Relaxed point defects in ScTeCsSe (P-3m1)

Each is one defect in a periodic cell, named by the atoms that it adds and removes. Nearby atoms may have rearranged, and its site needn't be the most stable one. Unless it was free, the lattice is the bulk crystal's, which may come from another functional.

One Se vacancy (Cs14Sc14Se13Te14, charge +2), relaxed in r2SCAN+rVV10:
55
Lattice="8.3156 7.2015 0 -2.0789 10.8022 0 0 0 17.0248" pbc="T T T"
Sc 2.084 3.606 0.006
Sc 6.228 10.804 0.006
Sc 6.237 17.995 0.007
Te -0.005 2.401 1.682
Te 2.084 6.009 1.666
Te 6.231 5.997 1.651
Te -0.005 9.592 1.669
Te 4.144 9.606 1.666
Te 2.077 13.205 1.653
Te 6.229 13.205 1.652
Cs 0 4.824 4.377
Cs 4.19 4.807 4.407
Cs 2.076 8.4 4.431
Cs 6.214 8.393 4.378
Cs 0.009 11.99 4.38
Cs 4.13 12.027 4.407
Cs 6.219 15.567 4.408
Se 2.149 5.981 7.082
Se 6.287 5.99 7.102
Se -0.056 9.546 7.082
Se 4.128 9.666 7.092
Se 6.196 13.154 7.106
Se 2.058 13.254 7.1
Sc 0.075 7.107 8.496
Sc 4.211 7.303 8.496
Sc 1.956 10.79 8.491
Sc 4.155 14.396 8.479
Sc 2.396 3.8 8.663
Sc 5.902 10.978 8.66
Sc 6.248 17.627 8.663
Se 0.011 4.668 9.74
Se 6.354 8.473 9.738
Se -0.119 12.064 9.75
Se 2.077 8.398 9.898
Se 4.289 4.899 10.009
Se 4.003 12.057 10.011
Se 6.263 15.439 10.006
Cs 0.001 2.4 12.569
Cs 2.025 6.006 12.597
Cs 6.286 6.046 12.65
Cs 4.18 9.546 12.594
Cs 0.033 9.644 12.596
Cs 6.257 13.136 12.648
Cs 2.013 13.214 12.649
Te 0.009 4.782 15.377
Te 4.158 4.815 15.355
Te 2.082 8.401 15.356
Te 6.252 8.413 15.375
Te -0.016 12.003 15.377
Te 4.147 11.986 15.354
Te 6.256 15.595 15.357
Sc 0.008 7.193 17.021
Sc 4.159 7.212 17.019
Sc 2.068 10.798 17.022
Sc 4.156 14.399 17.003

One Se vacancy (Cs14Sc14Se13Te14, charge +1, atomic moments summing to 0.4 μB), relaxed in r2SCAN+rVV10:
55
Lattice="8.3156 7.2015 0 -2.0789 10.8022 0 0 0 17.0248" pbc="T T T"
Sc 2.08 3.602 0.008
Sc 0.003 7.202 0.001
Sc 4.151 7.203 0.002
Sc 2.077 10.797 0.005
Sc 6.232 10.802 0.005
Sc 6.235 17.998 0.01
Te -0.006 2.403 1.674
Te 2.063 5.997 1.671
Te 6.229 6.011 1.661
Te -0.006 9.614 1.675
Te 4.163 9.597 1.672
Te 2.065 13.199 1.664
Te 6.241 13.197 1.658
Cs 4.174 4.817 4.444
Cs 4.138 12.02 4.437
Cs 6.225 15.568 4.438
Cs 0 4.778 4.469
Cs 2.073 8.402 4.451
Cs 6.257 8.417 4.467
Cs -0.036 12.018 4.468
Se 2.101 5.997 7.075
Se 6.263 5.993 7.093
Se -0.028 9.575 7.074
Se 4.142 9.623 7.078
Se 2.07 13.229 7.084
Se 6.217 13.184 7.103
Sc 0.044 7.151 8.499
Sc 4.184 7.258 8.495
Sc 2.008 10.799 8.492
Sc 4.149 14.392 8.493
Sc 2.294 3.738 8.608
Sc 6.011 10.92 8.599
Sc 6.247 17.737 8.607
Se 0.005 4.71 9.792
Se 6.316 8.446 9.785
Se -0.079 12.039 9.801
Se 2.082 8.405 9.913
Se 4.243 4.859 9.981
Se 4.06 12.038 9.98
Se 6.258 15.502 9.983
Cs 0.002 2.397 12.548
Cs 2.037 6.004 12.558
Cs 6.266 6.031 12.582
Cs 0.03 9.635 12.562
Cs 4.183 9.556 12.556
Cs 2.039 13.208 12.578
Cs 6.25 13.156 12.578
Te 0.008 4.789 15.376
Te 4.161 4.809 15.355
Te 2.081 8.4 15.361
Te 6.246 8.404 15.377
Te -0.008 12.001 15.379
Te 4.149 11.992 15.355
Te 6.249 15.595 15.355
Sc 4.156 14.4 17.016

One Te vacancy (Cs14Sc14Se14Te13, charge +2), loosely relaxed in r2SCAN+rVV10:
55
Lattice="8.3156 7.2015 0 -2.0789 10.8022 0 0 0 17.0248" pbc="T T T"
Sc 0.044 7.158 0.03
Sc 4.184 7.262 0.029
Sc 2.012 10.792 0.036
Sc 4.159 14.396 0.068
Te 2.079 5.939 1.68
Te 6.304 6.065 1.671
Te -0.06 9.638 1.685
Te 4.205 9.631 1.683
Te 6.257 13.106 1.676
Te 1.992 13.235 1.678
Cs 4.191 4.822 4.547
Cs 2.078 8.4 4.516
Cs 4.127 12.021 4.544
Cs 6.23 15.562 4.545
Cs 0.006 4.772 4.551
Cs 6.259 8.423 4.555
Cs -0.032 12.012 4.558
Se -0.002 2.4 7.092
Se 2.081 6.004 7.094
Se 6.238 6.004 7.104
Se -0.001 9.596 7.088
Se 4.15 9.605 7.091
Se 2.074 13.207 7.103
Se 6.235 13.195 7.103
Sc 2.084 3.607 8.511
Sc 0.01 7.201 8.513
Sc 4.156 7.212 8.514
Sc -2.074 10.792 8.51
Sc 2.073 10.795 8.513
Sc 6.229 10.804 8.511
Sc 4.159 14.402 8.52
Se 0.012 4.795 9.911
Se 4.159 4.817 9.925
Se 2.083 8.402 9.93
Se 6.246 8.414 9.912
Se -0.008 11.999 9.911
Se 4.148 11.994 9.924
Se 6.255 15.595 9.926
Cs 6.295 6.044 12.449
Cs 0.002 2.403 12.481
Cs 2.05 6.007 12.512
Cs 0.017 9.629 12.508
Cs 4.173 9.575 12.508
Cs 6.249 13.139 12.457
Cs 2.019 13.222 12.456
Te 4.284 4.88 15.304
Te 4.029 12.061 15.304
Te 6.249 15.464 15.305
Te 2.081 8.402 15.393
Te 6.305 8.433 15.446
Te 0.004 4.729 15.456
Te -0.064 12.048 15.458
Sc 2.313 3.749 16.859
Sc 5.998 10.922 16.859
Sc 6.248 17.735 16.86

One Cs vacancy (Cs13Sc14Se14Te14, charge -1), relaxed in r2SCAN+rVV10:
55
Lattice="8.3156 7.2015 0 -2.0789 10.8022 0 0 0 17.0248" pbc="T T T"
Sc -0.011 7.234 0.013
Sc 6.266 10.804 0.012
Sc 4.141 14.385 0.013
Te 0.038 2.382 1.637
Te -0.004 9.656 1.645
Te 2.033 13.182 1.635
Te 2.064 6.018 1.659
Te 6.22 5.995 1.659
Te 4.171 9.609 1.654
Te 6.235 13.209 1.696
Cs 0.043 4.691 4.479
Cs 4.085 4.702 4.479
Cs 6.352 8.399 4.479
Cs 2.014 8.511 4.479
Cs 4.029 12.023 4.479
Cs 6.311 15.71 4.481
Se 0.018 2.386 7.129
Se 2.064 6.012 7.097
Se 6.227 5.994 7.095
Se -0.003 9.625 7.127
Se 4.163 9.604 7.098
Se 2.055 13.19 7.133
Se 6.236 13.203 7.073
Sc 2.072 3.586 8.515
Sc -0.007 7.228 8.5
Sc 4.152 7.194 8.505
Sc -2.065 10.8 8.516
Sc 2.072 10.809 8.514
Sc 6.26 10.794 8.5
Sc 4.142 14.386 8.496
Se 0.002 4.818 9.935
Se 4.161 4.808 9.94
Se 2.091 8.395 9.939
Se 6.23 8.398 9.936
Se 4.172 11.996 9.934
Se 6.223 15.594 9.939
Se 0.004 12.006 9.967
Cs -0.009 2.402 12.535
Cs 2.083 6.002 12.533
Cs 6.242 6.01 12.528
Cs 0 9.588 12.532
Cs 4.155 9.601 12.536
Cs 2.093 13.208 12.537
Cs 6.235 13.206 12.531
Te 4.163 4.803 15.347
Te 2.081 8.394 15.342
Te 6.227 8.413 15.344
Te 0.003 12.007 15.317
Te 4.176 11.999 15.35
Te 6.223 15.59 15.35
Te 0 4.823 15.356
Sc 2.075 3.604 17.002
Sc 4.153 7.205 17.021
Sc 8.314 7.202 17
Sc 2.079 10.805 17

One Sc vacancy (Cs14Sc13Se14Te14, charge -3), loosely relaxed in r2SCAN+rVV10:
55
Lattice="8.3156 7.2015 0 -2.0789 10.8022 0 0 0 17.0248" pbc="T T T"
Sc -2.077 10.801 -0.001
Sc 2.078 10.786 0.016
Sc 6.257 10.804 0.019
Sc 4.149 14.413 0.018
Te 2.077 6.002 1.617
Te 0.018 2.403 1.686
Te 6.223 6.013 1.685
Te -0.006 9.585 1.68
Te 4.183 9.596 1.674
Te 2.059 13.182 1.674
Te 6.23 13.229 1.671
Cs 4.013 4.719 4.533
Cs 0.003 4.952 4.534
Cs 2.217 8.319 4.537
Cs 4.156 12.006 4.559
Cs 6.321 8.373 4.667
Cs -0.062 11.935 4.666
Cs 6.22 15.694 4.672
Se 0.013 2.617 7.026
Se 6.03 5.888 7.019
Se 0.196 9.479 7.03
Se 2.077 6.001 7.14
Se 4.188 9.613 7.065
Se 2.075 13.172 7.071
Se 6.216 13.217 7.069
Sc 2.043 3.55 8.505
Sc 4.223 7.188 8.508
Sc -0.02 7.251 8.511
Sc 6.262 10.746 8.512
Sc 2.023 10.807 8.513
Sc 4.2 14.449 8.519
Se 4.166 11.999 9.885
Se 0.026 4.781 9.955
Se 4.167 4.827 9.953
Se 2.055 8.385 9.956
Se 6.045 8.52 9.996
Se 0.214 12.11 10.001
Se 6.229 15.382 9.997
Cs 0.019 2.306 12.353
Cs 6.305 6.064 12.358
Cs -0.083 9.626 12.358
Cs 2.086 5.993 12.465
Cs 4.027 9.681 12.487
Cs 6.24 13.047 12.491
Cs 2.231 13.281 12.493
Te 4.181 4.817 15.349
Te 2.057 8.405 15.349
Te 6.248 8.417 15.34
Te 0.017 11.987 15.339
Te 6.223 15.597 15.339
Te 0.014 4.771 15.352
Te 4.167 11.999 15.404
Sc 2.093 3.586 17.006
Sc -0.014 7.197 17.004
Sc 4.166 7.215 17.006

One interstitial Se atom (Cs14Sc14Se15Te14, charge -2), loosely relaxed in r2SCAN+rVV10:
57
Lattice="8.3156 7.2015 0 -2.0789 10.8022 0 0 0 17.0248" pbc="T T T"
Sc 8.31 7.209 0.043
Te 4.071 9.655 1.54
Te 6.227 13.128 1.553
Te 2.14 13.249 1.551
Te -0.016 2.414 1.666
Te 2.074 6.005 1.659
Te 6.229 5.999 1.666
Te -0.003 9.614 1.666
Cs 5.812 8.603 4.399
Cs 0.37 12.242 4.434
Cs 6.28 15.161 4.431
Cs 0.003 4.761 4.529
Cs 4.187 4.82 4.528
Cs 2.04 8.421 4.522
Cs 4.153 12.007 4.564
Se 8.288 7.213 5.45
Se 2.081 6.007 7.144
Se 0.013 2.733 7.216
Se 5.947 5.83 7.218
Se 0.286 9.446 7.204
Se 4.147 9.632 7.198
Se 2.116 13.202 7.202
Se 6.221 13.172 7.2
Sc -0.001 0.004 8.007
Sc 2.066 3.624 8.607
Sc 0.036 7.218 8.6
Sc 4.155 7.174 8.598
Sc 2.092 10.777 8.607
Sc 6.265 10.824 8.606
Sc 4.135 14.403 8.611
Se 6.284 8.373 9.877
Se -0.04 11.982 9.877
Se 6.251 15.661 9.867
Se 4.121 4.792 10.088
Se 0.019 4.851 10.085
Se 2.115 8.376 10.085
Se 4.167 12.001 10.061
Cs -0.01 2.365 12.457
Cs 6.29 6.012 12.462
Cs -0.026 9.637 12.46
Cs 4.239 9.561 12.508
Cs 2.009 13.155 12.506
Cs 6.238 13.297 12.506
Cs 2.083 6.006 12.575
Te 0 4.798 15.32
Te 4.163 4.809 15.316
Te 2.071 8.405 15.318
Te 6.251 8.355 15.338
Te -0.056 12.022 15.332
Te 4.155 12.011 15.277
Te 6.271 15.643 15.342
Sc 2.028 10.832 16.941
Sc 6.229 10.766 16.946
Sc 4.191 14.43 16.949
Sc 2.064 3.608 16.999
Sc 0.006 7.213 17.001
Sc 4.158 7.194 16.998

One interstitial Se atom (Cs14Sc14Se15Te14, charge -1, atomic moments summing to 0.6 μB), relaxed in r2SCAN+rVV10:
57
Lattice="8.3156 7.2015 0 -2.0789 10.8022 0 0 0 17.0248" pbc="T T T"
Sc 2.039 3.581 -0.002
Sc 8.287 7.187 0.007
Te 4.045 9.658 1.541
Te 6.198 5.924 1.591
Te -0.019 9.591 1.616
Te 2.103 13.207 1.555
Te 6.216 13.207 1.626
Te -0.046 2.361 1.702
Te 2.086 5.994 1.652
Cs 5.535 8.149 4.231
Cs -0.039 4.815 4.424
Cs 0.383 11.93 4.396
Cs 4.084 4.65 4.512
Cs 1.948 8.369 4.495
Cs 4.244 12.013 4.522
Cs 6.225 15.634 4.534
Se 8.067 7.971 5.992
Se 6.05 5.754 7.134
Se 2.154 6.036 7.109
Se 0.174 9.46 7.143
Se 4.188 9.619 7.106
Se 6.252 13.238 7.122
Se 0.136 3.052 7.239
Se 2.127 13.149 7.164
Sc -2.041 10.705 8.378
Sc 4.205 7.175 8.515
Sc 2.227 3.669 8.627
Sc 0.075 7.184 8.57
Sc 2.118 10.748 8.553
Sc 6.233 10.889 8.556
Sc 4.182 14.356 8.57
Se 6.328 8.391 9.832
Se 0 11.968 9.898
Se 6.274 15.587 9.933
Se 2.151 8.374 10.007
Se 4.168 11.969 10.028
Se 4.231 4.827 10.066
Se 0.043 4.867 10.055
Cs 0.002 2.392 12.471
Cs 6.308 6.036 12.513
Cs 4.237 9.535 12.5
Cs 0.028 9.597 12.481
Cs 2.051 13.152 12.519
Cs 6.227 13.233 12.53
Cs 2.097 6.008 12.558
Te -0.01 4.775 15.344
Te 4.14 4.782 15.328
Te 2.063 8.391 15.316
Te -0.068 12.011 15.32
Te 4.161 11.969 15.279
Te 6.262 15.611 15.328
Te 6.243 8.391 15.366
Sc 2.018 10.819 16.918
Sc 4.167 14.374 16.923
Sc -0.004 7.187 16.999
Sc 4.14 7.188 16.976
Sc 6.228 10.796 17.015

One interstitial Te atom (Cs14Sc14Se14Te15, charge -2), loosely relaxed in r2SCAN+rVV10:
57
Lattice="8.3156 7.2015 0 -2.0789 10.8022 0 0 0 17.0248" pbc="T T T"
Te 4.054 9.68 1.49
Te 6.223 13.09 1.489
Te 2.189 13.261 1.479
Te -0.044 2.397 1.618
Te 6.251 5.972 1.606
Te -0.007 9.644 1.611
Te 2.075 6.005 1.711
Cs 5.52 8.464 4.35
Cs 0.498 12.497 4.345
Cs 6.363 14.964 4.361
Cs 1.866 8.526 4.537
Cs -0.016 4.611 4.553
Cs 4.293 4.88 4.554
Cs 4.174 11.978 4.586
Te 0.025 0.048 5.236
Se 2.077 6.01 7.127
Se 4.129 9.637 7.221
Se 2.134 13.22 7.222
Se 6.227 13.157 7.221
Se 0.012 2.677 7.305
Se 6.008 5.871 7.277
Se 0.238 9.473 7.3
Sc -2.068 10.81 8.119
Sc 2.08 3.635 8.628
Sc 0.034 7.203 8.625
Sc 4.146 7.182 8.615
Sc 2.095 10.788 8.64
Sc 6.25 10.823 8.634
Sc 4.146 14.403 8.632
Se 6.26 8.385 9.917
Se -0.014 12.007 9.926
Se 6.249 15.64 9.915
Se 4.118 4.798 10.088
Se 0.025 4.86 10.091
Se 2.127 8.368 10.092
Se 4.168 12.008 10.078
Cs -0.023 2.375 12.47
Cs 6.282 5.998 12.468
Cs -0.004 9.645 12.468
Cs 4.214 9.562 12.524
Cs 2.022 13.189 12.521
Cs 6.256 13.276 12.518
Cs 2.082 6.006 12.568
Te 4.157 12.002 15.246
Te 0.012 4.805 15.319
Te 4.151 4.816 15.316
Te 6.232 8.345 15.319
Te 2.073 8.396 15.326
Te -0.051 12.04 15.315
Te 6.296 15.638 15.318
Sc 6.232 10.748 16.896
Sc 2.022 10.838 16.899
Sc 4.212 14.431 16.886
Sc 2.058 3.613 17.006
Sc 0.016 7.213 17.007
Sc 4.152 7.184 17.006
Sc 8.308 7.212 17.017

One interstitial Te atom (Cs14Sc14Se14Te15, charge -1, atomic moments summing to 0.6 μB), relaxed in r2SCAN+rVV10:
57
Lattice="8.3156 7.2015 0 -2.0789 10.8022 0 0 0 17.0248" pbc="T T T"
Sc 6.266 10.774 0.011
Te 2.147 13.216 1.511
Te 2.096 5.95 1.645
Te 6.222 5.925 1.604
Te -0.031 9.56 1.579
Te 4.048 9.649 1.596
Te 6.28 13.208 1.614
Te 0.006 2.364 1.657
Cs 5.23 7.914 4.344
Cs 1.059 11.535 4.337
Cs 4.038 4.511 4.493
Cs 0.027 4.613 4.54
Cs 1.72 8.103 4.492
Cs 4.529 11.979 4.519
Cs 6.163 15.624 4.499
Te 0.023 1.136 5.366
Se 6.096 5.901 7.108
Se 2.117 5.995 7.142
Se 0.095 9.512 7.139
Se 4.099 9.655 7.093
Se 2.114 13.2 7.178
Se 6.244 13.252 7.175
Se -0.003 2.85 7.548
Sc -0.008 0.115 8.196
Sc 4.162 7.226 8.534
Sc 0.01 7.221 8.61
Sc 2.041 10.786 8.565
Sc 6.068 10.898 8.638
Sc 4.18 14.453 8.573
Sc 2.243 3.688 8.664
Se 6.216 8.407 9.889
Se -0.002 11.999 9.92
Se 6.235 15.694 9.896
Se 2.117 8.405 9.996
Se 4.095 12.049 10.047
Se 0.008 4.915 10.073
Se 4.226 4.869 10.07
Cs -0.029 2.394 12.476
Cs 6.307 6.056 12.529
Cs 0.014 9.593 12.48
Cs 4.184 9.579 12.523
Cs 6.201 13.277 12.528
Cs 2.102 6.022 12.571
Cs 2.042 13.203 12.563
Te -0.006 4.772 15.318
Te 4.169 4.801 15.32
Te 2.09 8.382 15.326
Te -0.047 11.991 15.299
Te 4.188 11.968 15.308
Te 6.288 15.613 15.319
Te 6.228 8.395 15.358
Sc 2.039 10.804 16.917
Sc 4.207 14.391 16.912
Sc 2.052 3.563 16.986
Sc 0.027 7.169 16.978
Sc 4.156 7.18 16.997
Sc 8.288 7.202 17.016

One interstitial Cs atom (Cs15Sc14Se14Te14, charge +1), loosely relaxed in r2SCAN+rVV10:
57
Lattice="8.3156 7.2015 0 -2.0789 10.8022 0 0 0 17.0248" pbc="T T T"
Te 0.084 2.419 1.65
Te 6.399 6.06 1.611
Te 0.094 9.527 1.566
Te 4.179 9.57 1.616
Te 6.258 13.129 1.552
Te 2.224 13.219 1.585
Te 2.132 5.965 1.688
Cs 2.44 2.997 4.435
Cs -1.259 10.888 4.443
Cs -0.235 5.093 4.491
Cs 4.424 5.691 4.455
Cs 1.971 8.485 4.489
Cs 6.101 8.87 4.494
Cs 3.938 11.871 4.485
Cs 5.718 15.023 4.465
Se 0.08 2.427 7.067
Se 2.123 5.983 7.056
Se 6.389 6.082 7.107
Se 4.167 9.595 7.137
Se 2.195 13.239 7.148
Se 0.058 9.551 7.166
Se 6.238 13.146 7.189
Sc 2.155 3.622 8.53
Sc 0.06 7.179 8.548
Sc 4.233 7.214 8.53
Sc 2.136 10.801 8.549
Sc -1.99 10.814 8.562
Sc 6.296 10.783 8.555
Sc 4.226 14.408 8.57
Se 0.079 4.777 9.929
Se 4.232 4.829 9.917
Se 2.156 8.371 9.927
Se 6.311 8.397 9.933
Se 0.083 12.024 9.929
Se 4.225 11.988 9.955
Se 6.317 15.603 9.951
Cs 0.067 2.374 12.523
Cs 2.147 5.976 12.525
Cs 6.316 5.992 12.518
Cs 0.11 9.601 12.516
Cs 4.236 9.568 12.534
Cs 2.166 13.224 12.521
Cs 6.335 13.183 12.524
Te 0.078 4.747 15.341
Te 6.315 8.366 15.343
Te 0.104 12.01 15.339
Te 4.24 11.985 15.319
Te 6.348 15.595 15.324
Te 4.242 4.8 15.354
Te 2.17 8.354 15.353
Sc 4.261 14.415 16.948
Sc 2.174 3.599 16.996
Sc 0.075 7.138 16.973
Sc 4.236 7.179 17.013
Sc 6.294 10.748 16.97
Sc -1.958 10.809 16.961
Sc 2.165 10.781 16.963

One interstitial Sc atom (Cs14Sc15Se14Te14, charge +3), relaxed in r2SCAN+rVV10:
57
Lattice="8.3156 7.2015 0 -2.0789 10.8022 0 0 0 17.0248" pbc="T T T"
Sc 0.003 11.998 1.354
Te 6.233 13.208 1.641
Te -0.195 2.487 1.693
Te 6.172 5.985 1.701
Te 2.079 6.066 1.708
Te 0.009 9.383 1.711
Te 4.201 9.583 1.704
Te 2.261 13.314 1.71
Cs -0.008 4.843 4.633
Cs 4.203 11.986 4.641
Cs 6.195 15.576 4.635
Cs 4.141 4.829 4.657
Cs 2.112 8.401 4.658
Cs 6.216 8.377 4.658
Cs 0 12 4.838
Se -0.018 2.414 7.148
Se 2.075 6.002 7.149
Se -0.007 9.58 7.148
Se 2.098 13.208 7.147
Se 6.233 5.999 7.152
Se 4.158 9.604 7.153
Se 6.236 13.203 7.155
Sc 2.081 3.612 8.552
Sc 0.001 7.191 8.553
Sc 4.157 7.201 8.556
Sc 8.305 7.196 8.553
Sc 2.089 10.796 8.554
Sc 6.229 10.808 8.555
Sc 4.168 14.405 8.555
Se 4.164 4.797 9.947
Se 2.077 8.401 9.948
Se 6.243 8.404 9.949
Se 0.004 12.003 9.926
Se 0.007 4.786 9.953
Se 4.149 12.009 9.957
Se 6.252 15.611 9.952
Cs 2.084 5.995 12.434
Cs 6.242 6 12.435
Cs 4.151 9.602 12.434
Cs 6.247 13.205 12.418
Cs 0.036 2.354 12.457
Cs 0.026 9.656 12.455
Cs 2.02 13.201 12.457
Te -0.038 4.761 15.3
Te 4.214 4.822 15.324
Te 2.056 8.339 15.315
Te 6.187 8.44 15.311
Te 4.149 12.068 15.277
Te 6.295 15.593 15.3
Te 0.001 12.007 15.64
Sc 2.105 3.945 16.928
Sc 7.998 7.062 16.917
Sc 2.368 10.603 16.899
Sc -0.016 7.09 16.957
Sc 4.156 7.21 17.013
Sc 6.133 10.871 16.958
Sc 4.258 14.448 16.954

One interstitial Sc atom (Cs14Sc15Se14Te14, charge +2, atomic moments summing to 0.7 μB), loosely relaxed in r2SCAN+rVV10:
57
Lattice="8.3156 7.2015 0 -2.0789 10.8022 0 0 0 17.0248" pbc="T T T"
Sc 0.043 12.036 1.347
Te 6.244 13.207 1.634
Te -0.206 2.475 1.696
Te 6.178 5.987 1.705
Te 2.075 6.055 1.72
Te -0.03 9.399 1.708
Te 4.196 9.581 1.696
Te 2.308 13.347 1.742
Cs -0.013 4.846 4.598
Cs 4.141 4.842 4.623
Cs 2.112 8.401 4.611
Cs 6.207 8.372 4.619
Cs 4.217 11.973 4.607
Cs 6.186 15.566 4.602
Cs -0.002 12.001 4.798
Se -0.018 2.414 7.143
Se 2.074 6.002 7.144
Se 6.232 6 7.148
Se -0.008 9.582 7.14
Se 4.16 9.602 7.148
Se 2.098 13.208 7.14
Se 6.235 13.201 7.152
Sc 0.001 7.192 8.55
Sc 2.082 3.613 8.552
Sc 4.157 7.202 8.553
Sc 8.305 7.198 8.551
Sc 2.089 10.797 8.551
Sc 6.229 10.808 8.554
Sc 4.166 14.406 8.552
Se 4.166 4.798 9.95
Se 2.076 8.403 9.948
Se 0.004 12.001 9.929
Se 0.008 4.788 9.957
Se 6.242 8.405 9.953
Se 4.148 12.009 9.96
Se 6.252 15.614 9.952
Cs 0.033 2.355 12.502
Cs 2.09 6.004 12.471
Cs 6.247 6.001 12.472
Cs 0.031 9.646 12.498
Cs 4.153 9.602 12.471
Cs 2.016 13.205 12.501
Cs 6.239 13.215 12.45
Te -0.051 4.787 15.286
Te 4.216 4.824 15.327
Te 2.078 8.323 15.315
Te 6.182 8.432 15.316
Te 4.16 12.059 15.278
Te 6.292 15.584 15.304
Te -0.005 11.987 15.592
Sc 2.082 3.866 16.943
Sc 8.019 7.066 16.919
Sc 2.313 10.639 16.911
Sc 0.009 7.094 16.964
Sc 4.135 7.198 17.021
Sc 6.161 10.869 16.956
Sc 4.235 14.449 16.954

Se in place of one Cs atom (Cs13Sc14Se15Te14, charge -1), loosely relaxed in r2SCAN+rVV10:
56
Lattice="8.3156 7.2015 0 -2.0789 10.8022 0 0 0 17.0248" pbc="T T T"
Sc 4.123 7.161 0.013
Sc 4.215 14.418 0.044
Te -0.084 9.583 1.54
Te -0.08 2.356 1.556
Te 2.021 5.991 1.643
Te 4.096 9.583 1.646
Te 1.829 13.073 1.587
Te 6.206 5.987 1.666
Te 6.228 13.169 1.699
Se 0.887 12.518 3.894
Cs 0.21 4.526 4.503
Cs 4.177 4.837 4.538
Cs 6.372 8.414 4.53
Cs 1.938 8.702 4.495
Cs 4.195 12.045 4.543
Cs 6.345 15.729 4.532
Se 2.077 6.04 7.124
Se 6.256 6.009 7.145
Se 4.175 9.604 7.128
Se 6.283 13.211 7.121
Se 0.018 2.373 7.194
Se -0.01 9.633 7.202
Se 2.093 13.218 7.207
Sc 2.1 3.596 8.529
Sc 0.009 7.225 8.539
Sc 4.156 7.215 8.531
Sc 2.078 10.829 8.534
Sc 6.275 10.796 8.53
Sc 4.161 14.39 8.526
Sc -2.067 10.804 8.565
Se 0.01 4.819 9.973
Se 4.166 4.814 9.957
Se 2.105 8.4 9.978
Se 6.216 8.4 9.981
Se 0.013 12.011 10
Se 4.182 11.995 9.953
Se 6.224 15.596 9.988
Cs -0.049 2.384 12.511
Cs 2.104 5.928 12.526
Cs 6.192 5.983 12.538
Cs -0.022 9.561 12.512
Cs 4.128 9.645 12.538
Cs 2.085 13.214 12.526
Cs 6.176 13.188 12.505
Te -0.11 4.796 15.301
Te 2.051 8.307 15.312
Te 6.151 8.373 15.325
Te -0.056 11.971 15.285
Te 6.179 15.561 15.334
Te 4.133 4.721 15.439
Te 4.075 12.021 15.417
Sc 1.894 3.606 16.945
Sc 1.992 10.654 16.939
Sc -0.049 7.175 17.012
Sc 8.262 7.194 16.953
Sc 6.159 10.765 17.012

Se in place of one Cs atom (Cs13Sc14Se15Te14, charge -3), loosely relaxed in r2SCAN+rVV10:
56
Lattice="8.3156 7.2015 0 -2.0789 10.8022 0 0 0 17.0248" pbc="T T T"
Te 0.039 2.371 1.465
Te -0.003 9.632 1.469
Te 2.023 13.176 1.473
Te 2.056 6.013 1.634
Te 6.216 5.967 1.645
Te 4.183 9.593 1.633
Te 6.234 13.193 1.707
Cs 0.156 4.463 4.494
Cs 3.972 4.495 4.49
Cs 6.623 8.395 4.492
Cs 1.907 8.7 4.49
Se 0.004 11.991 4.46
Cs 3.769 12.026 4.49
Cs 6.447 15.884 4.497
Se 2.063 6.008 7.125
Se 6.227 5.972 7.109
Se 4.176 9.594 7.116
Se 6.236 13.188 7.077
Se 0.004 2.392 7.318
Se 0.002 9.581 7.304
Se 2.071 13.198 7.311
Sc -0.014 7.194 8.537
Sc 4.165 7.192 8.512
Sc 6.249 10.797 8.534
Sc 4.157 14.379 8.531
Sc 2.078 3.595 8.588
Sc -2.068 10.78 8.577
Sc 2.081 10.793 8.581
Se 0 4.826 10.007
Se 4.172 4.832 9.984
Se 2.119 8.368 9.981
Se 6.206 8.376 9.979
Se 4.187 11.981 9.993
Se 6.211 15.576 10.003
Se 0.006 11.987 10.06
Cs -0.05 2.403 12.526
Cs 2.097 5.98 12.531
Cs 6.255 6.013 12.53
Cs 0.012 9.526 12.528
Cs 4.151 9.595 12.531
Cs 2.126 13.228 12.531
Cs 6.226 13.197 12.52
Te -0.001 11.986 15.233
Te -0.009 4.822 15.289
Te 4.182 4.819 15.316
Te 2.097 8.366 15.324
Te 6.206 8.392 15.321
Te 4.189 11.985 15.308
Te 6.21 15.568 15.302
Sc 2.073 3.605 16.915
Sc 2.089 10.793 16.932
Sc 6.225 17.978 16.93
Sc -0.024 7.207 16.997
Sc 4.156 7.188 17.021
Sc 6.267 10.802 17.001
Sc 4.148 14.362 17.012

Se in place of one Cs atom (Cs13Sc14Se15Te14, charge -2, atomic moments summing to 0.6 μB), loosely relaxed in r2SCAN+rVV10:
56
Lattice="8.3156 7.2015 0 -2.0789 10.8022 0 0 0 17.0248" pbc="T T T"
Sc 4.154 7.19 -0.001
Te 0.02 2.38 1.499
Te -0.006 9.621 1.505
Te 2.042 13.185 1.505
Te 2.061 6.014 1.642
Te 6.216 5.973 1.643
Te 4.18 9.593 1.631
Te 6.232 13.196 1.704
Cs 0.115 4.518 4.491
Cs 4.016 4.547 4.487
Cs 6.535 8.398 4.488
Cs 1.933 8.635 4.485
Se -0.001 11.964 4.47
Cs 3.857 12.031 4.491
Cs 6.417 15.82 4.493
Se 2.064 6.005 7.115
Se 6.228 5.977 7.111
Se 4.175 9.594 7.116
Se 6.238 13.19 7.071
Se 0 2.389 7.266
Se 0.001 9.587 7.264
Se 2.076 13.198 7.264
Sc -0.011 7.192 8.529
Sc 4.16 7.19 8.51
Sc 6.25 10.798 8.529
Sc 4.162 14.381 8.526
Sc 2.079 3.592 8.569
Sc -2.072 10.785 8.565
Sc 2.08 10.792 8.567
Se 0.003 4.819 9.991
Se 4.171 4.82 9.973
Se 2.11 8.373 9.97
Se 6.211 8.382 9.972
Se 0.006 11.992 10.034
Se 4.184 11.983 9.981
Se 6.218 15.577 9.986
Cs -0.036 2.403 12.529
Cs 2.093 5.979 12.538
Cs 6.252 6.007 12.535
Cs 0.012 9.541 12.531
Cs 4.142 9.594 12.538
Cs 2.115 13.223 12.532
Cs 6.238 13.193 12.525
Te -0.005 4.818 15.309
Te 4.178 4.814 15.33
Te 2.094 8.366 15.33
Te 6.205 8.396 15.329
Te 0.002 11.994 15.265
Te 4.181 11.987 15.321
Te 6.22 15.574 15.322
Sc 2.074 3.607 16.941
Sc 2.087 10.788 16.949
Sc 6.222 17.985 16.946
Sc -0.018 7.197 17.009
Sc 6.255 10.807 17.004
Sc 4.157 14.375 17.013
